Relaxed structures: Ti on InP(110)

The contact is strained to fit the semiconductor's face, in one or more orientations, and the learned potential PET-MAD chose the terminations. DFT then relaxed each cell, with the semiconductor's middle held.

A periodic cell with two interfaces (In47P54Ti72), relaxed in r2SCAN:
173
Lattice="4.1745 5.9036 0 -12.5235 5.9036 0 1.4937 -0.5545 37.3458" pbc="T T T"
P -2.087 1.476 1.044
In -8.349 5.904 1.044
In -4.175 5.904 1.044
In 0 5.904 1.044
In 4.174 5.904 1.044
P -10.436 7.38 1.044
P -6.262 7.379 1.044
P -2.087 7.379 1.044
In -2.087 2.952 3.131
In 2.087 2.952 3.131
P -8.349 4.428 3.131
P -4.175 4.428 3.131
P 0 4.428 3.131
In -6.262 8.855 3.131
In -2.087 8.855 3.131
P -8.349 10.331 3.131
P -2.087 1.476 5.218
In -8.349 5.904 5.218
In -4.175 5.904 5.218
In 0 5.904 5.218
In 4.174 5.904 5.218
P -10.436 7.38 5.218
P -6.262 7.379 5.218
P -2.087 7.38 5.218
In -2.058 3.037 7.21
P -4.221 4.343 7.231
In 2.129 3.045 7.287
P -8.321 4.4 7.304
P 0.013 4.497 7.336
P -8.228 10.296 7.279
In -2.119 8.742 7.404
In -6.172 8.771 7.36
P -2.054 1.411 9.107
In 0.172 0.157 9.184
In -8.331 6.012 9.25
In -4.329 5.606 9.423
P -6.192 7.367 9.463
P -10.307 7.63 9.493
In 0.028 5.826 9.57
P -2.265 7.223 9.557
P -5.576 10.242 11.317
In -1.476 2.247 11.384
P -3.204 8.066 11.449
In -5.309 4.034 11.609
P 4.218 5.878 11.803
Ti -9.836 6.611 11.857
Ti -5.613 8.003 11.891
In -9.411 9.425 11.897
In 0.234 4.589 12.073
P -7.323 6.256 12.238
In 0.185 7.413 12.802
Ti -7.888 4.058 13.125
Ti -6.877 10.465 13.433
P -3.764 5.037 13.592
Ti 2.533 5.983 13.71
Ti -3.105 7.307 13.727
Ti -1.997 3.555 13.774
Ti -8.007 7.798 13.991
Ti 1.303 3.105 14.332
Ti -5.806 5.947 14.277
P -10.172 6.647 14.354
P -5.564 8.536 14.463
Ti -5.152 3.171 14.581
P -0.773 1.976 14.934
P 3.654 4.111 14.857
Ti -0.275 5.604 14.877
Ti -8.988 4.961 15.785
Ti 0.518 0.366 16.021
Ti -2.948 1.831 16.017
Ti -3.392 4.972 16.038
Ti 1.929 4.923 16.341
Ti -4.017 7.952 16.332
Ti -9.552 7.984 16.373
Ti -7.14 9.521 16.53
Ti -6.849 6.934 16.6
Ti -0.702 3.688 16.714
Ti -1.386 7.189 16.735
Ti -6.245 3.971 16.811
Ti 1.279 2.597 18.343
Ti -3.955 3.136 18.337
Ti -10.472 5.793 18.26
Ti -4.839 5.962 18.303
Ti 0.539 5.864 18.359
Ti -5.436 8.803 18.492
Ti -7.735 5.143 18.648
Ti -1.472 1.696 18.658
Ti -2.184 5.208 18.673
Ti 3.404 4.859 18.759
Ti -8.377 7.997 18.84
Ti -2.803 8.008 18.915
Ti -0.32 3.868 20.03
Ti -5.673 4.179 20.398
Ti 0.527 0.839 20.503
Ti -0.68 7.197 20.471
Ti -7.138 9.892 20.547
Ti -6.282 7.005 20.569
Ti -9.185 6.215 20.821
Ti -3.615 6.014 20.905
Ti 2.409 3.213 20.992
Ti -4.339 9.246 21.035
Ti -2.908 3.142 21.091
Ti 1.816 6.078 21.117
Ti -0.423 2.56 22.336
Ti -1.1 5.172 22.282
Ti -2.387 7.948 22.355
Ti -7.884 8.081 22.632
Ti -7.313 5.399 22.719
Ti 3.903 4.975 22.853
Ti 1.892 1.386 23.042
Ti -4.674 4.354 23.039
Ti -5.842 10.362 23.045
Ti 0.363 7.248 23.275
Ti -5.193 7.279 23.28
Ti 1.467 4.369 23.539
P -2.376 3.445 23.643
Ti -3.758 9.317 24.447
Ti -2.849 6.109 24.502
Ti -1.098 1.298 24.602
P -1.442 8.493 24.563
P -9.167 8.75 24.637
P 1.052 -0.143 24.711
Ti -8.992 6.079 25.179
Ti -0.531 4.035 25.3
Ti -5.88 5.232 25.372
Ti -6.73 9.185 25.411
Ti -3.526 3.364 25.839
P -4.638 7.397 25.805
Ti 1.448 2.001 26.028
Ti 3.283 4.806 26.111
In 0.728 6.406 26.089
P -2.078 5.246 26.713
Ti -2.046 7.756 26.749
P -11.016 5.393 26.92
In -7.999 4.459 27.308
In -1.039 1.92 27.473
P -5.413 3.999 27.512
P 1.384 4.086 27.525
In -8.424 7.673 27.553
Ti -4.09 5.892 27.744
In -5.906 8.817 28.476
In -3.47 2.791 28.716
P -0.625 0.918 29.91
In -11.019 5.344 29.92
In 1.49 5.241 29.952
In -7.028 5.345 30.042
P -4.912 6.883 29.957
P -0.54 6.855 30.033
P -9.012 6.957 30.007
In -2.627 5.328 30.053
In -4.768 2.397 32.128
In -0.593 2.397 32.128
P -6.855 3.873 32.128
P -2.681 3.873 32.128
P 1.494 3.873 32.128
In -8.942 8.301 32.128
In -4.768 8.301 32.128
P -6.855 9.777 32.128
P -0.593 0.921 34.215
In -11.03 5.349 34.215
In -6.855 5.349 34.215
In -2.681 5.349 34.215
In 1.494 5.349 34.215
P -8.942 6.825 34.215
P -4.768 6.825 34.215
P -0.593 6.825 34.215
In -4.768 2.397 36.302
In -0.593 2.397 36.302
P -6.855 3.873 36.302
P -2.681 3.873 36.302
P 1.494 3.873 36.302
In -8.942 8.301 36.302
In -4.768 8.301 36.302
P -6.855 9.777 36.302

A periodic cell with two interfaces (In39P43Ti70), relaxed in r2SCAN:
152
Lattice="0 5.9036 0 -12.5235 0 0 -3.9129 -0.2262 43.4014" pbc="T T T"
In -12.523 0 1.044
In -8.349 0 1.044
In -4.175 0 1.044
P -10.436 1.476 1.044
P -6.262 1.476 1.044
P -2.087 1.476 1.044
In -10.436 2.952 3.131
In -6.262 2.952 3.131
In -2.087 2.952 3.131
P -12.523 4.428 3.131
P -8.349 4.428 3.131
P -4.174 4.428 3.131
In -12.523 0 5.218
In -8.349 0 5.218
In -4.174 0 5.218
P -10.436 1.476 5.218
P -6.262 1.476 5.218
P -2.087 1.476 5.218
P -4.139 4.357 7.227
In -6.232 2.897 7.339
In -2.05 2.895 7.344
In -10.45 3.005 7.27
P -8.295 4.424 7.299
P -12.551 4.48 7.364
P -10.44 1.441 9.273
In -8.305 -0.003 9.392
In -4.185 5.533 9.492
In -12.578 -0.042 9.584
P -6.029 1.538 9.561
P -2.313 1.571 9.607
Ti -4.271 2.687 10.998
In -10.122 3.006 11.271
In -13.011 3.655 11.473
In -7.512 4.303 11.552
Ti -6.973 1.456 11.934
Ti -1.906 0.66 11.977
P -3.769 4.899 12.149
P -9.53 0.699 12.591
Ti -4.538 1.051 13.253
Ti -2.526 3.06 13.319
Ti -11.924 1.684 13.531
Ti -5.543 3.953 13.483
Ti -10.814 4.659 13.649
Ti -8.75 2.816 13.885
P -13.243 5.42 13.866
Ti -7.732 5.709 14.112
P -6.479 1.916 14.479
P -9.903 0.802 14.859
Ti -3.206 5.112 14.888
Ti -1.721 1.331 15.353
Ti -4.149 2.666 15.738
Ti -5.558 0.106 15.942
Ti -11.008 2.788 15.881
Ti -13.567 3.843 15.862
Ti -11.87 0.052 15.999
Ti -9.185 4.68 16.144
Ti -6.671 3.729 16.234
Ti -8.161 1.468 16.42
Ti -2.36 -0.082 17.762
Ti -12.531 1.672 18.15
Ti -4.819 1.438 18.232
Ti -2.427 2.869 18.153
Ti -4.795 4.325 18.237
Ti -9.997 0.367 18.257
Ti -12.232 4.532 18.25
Ti -9.824 3.153 18.367
Ti -7.279 5.582 18.454
Ti -7.206 2.737 18.741
Ti -14.073 1.348 20.392
Ti -14.032 4.387 20.358
Ti -3.912 5.753 20.43
Ti -11.5 0.099 20.537
Ti -11.578 2.96 20.508
Ti -9.015 4.646 20.464
Ti -8.911 1.561 20.576
Ti -4.031 2.804 20.63
Ti -6.287 1.133 20.692
Ti -6.374 4.194 20.898
Ti -2.392 -0.023 22.768
Ti -2.278 2.972 22.805
Ti -9.828 3.15 22.782
Ti -9.975 0.212 22.926
Ti -12.39 1.531 22.874
Ti -12.337 4.629 22.852
Ti -4.769 1.244 22.982
Ti -7.348 5.69 23.118
Ti -7.189 2.665 23.204
Ti -4.857 4.304 23.261
Ti -14.014 1.428 25.019
Ti -11.505 3.117 24.987
Ti -13.959 4.536 25.031
Ti -8.96 1.646 25.143
Ti -9.079 4.736 25.113
Ti -3.827 2.625 25.248
Ti -6.197 0.952 25.338
Ti -11.496 0.316 25.461
Ti -3.913 5.403 25.694
Ti -6.407 3.675 25.875
P -8.643 3.218 26.857
P -12.284 4.446 26.991
P -9.603 0.268 27.249
Ti -14.231 2.982 27.401
Ti -14.172 0.151 27.493
P -5.86 5.543 27.459
Ti -11.006 2.376 27.561
Ti -4.302 1.535 27.693
Ti -7.534 1.436 27.955
Ti -8.047 4.614 28.598
Ti -3.75 4.602 28.615
Ti -11.297 5.667 28.91
P -12.869 1.611 29.042
In -5.889 3.008 29.828
Ti -5.846 0.182 29.886
Ti -2.766 1.652 29.869
In -13.77 4.291 29.962
In -9.812 2.981 30.116
In -8.198 5.466 31.502
In -3.741 5.255 31.677
P -10.139 1.237 31.946
In -12.26 5.688 31.945
P -5.933 1.2 31.96
P -14.389 1.242 32.065
P -8.086 4.229 33.861
In -10.138 2.709 34.049
In -6.023 2.732 34.035
P -12.234 4.179 34.032
P -3.917 4.182 33.991
In -14.354 2.737 34.106
In -8.084 5.63 36.031
P -14.339 1.22 36.139
P -10.153 1.227 36.118
P -6.015 1.238 36.099
In -12.243 5.669 36.096
In -3.919 5.683 36.075
In -14.349 2.726 38.183
In -10.175 2.726 38.183
In -6 2.726 38.183
P -12.262 4.201 38.183
P -8.087 4.201 38.183
P -3.913 4.201 38.183
P -14.349 1.25 40.271
P -10.175 1.25 40.271
P -6 1.25 40.271
In -12.262 5.677 40.271
In -8.087 5.677 40.271
In -3.913 5.677 40.271
In -14.349 2.726 42.358
In -10.175 2.726 42.358
In -6 2.726 42.358
P -12.262 4.201 42.358
P -8.087 4.201 42.358
P -3.913 4.201 42.358
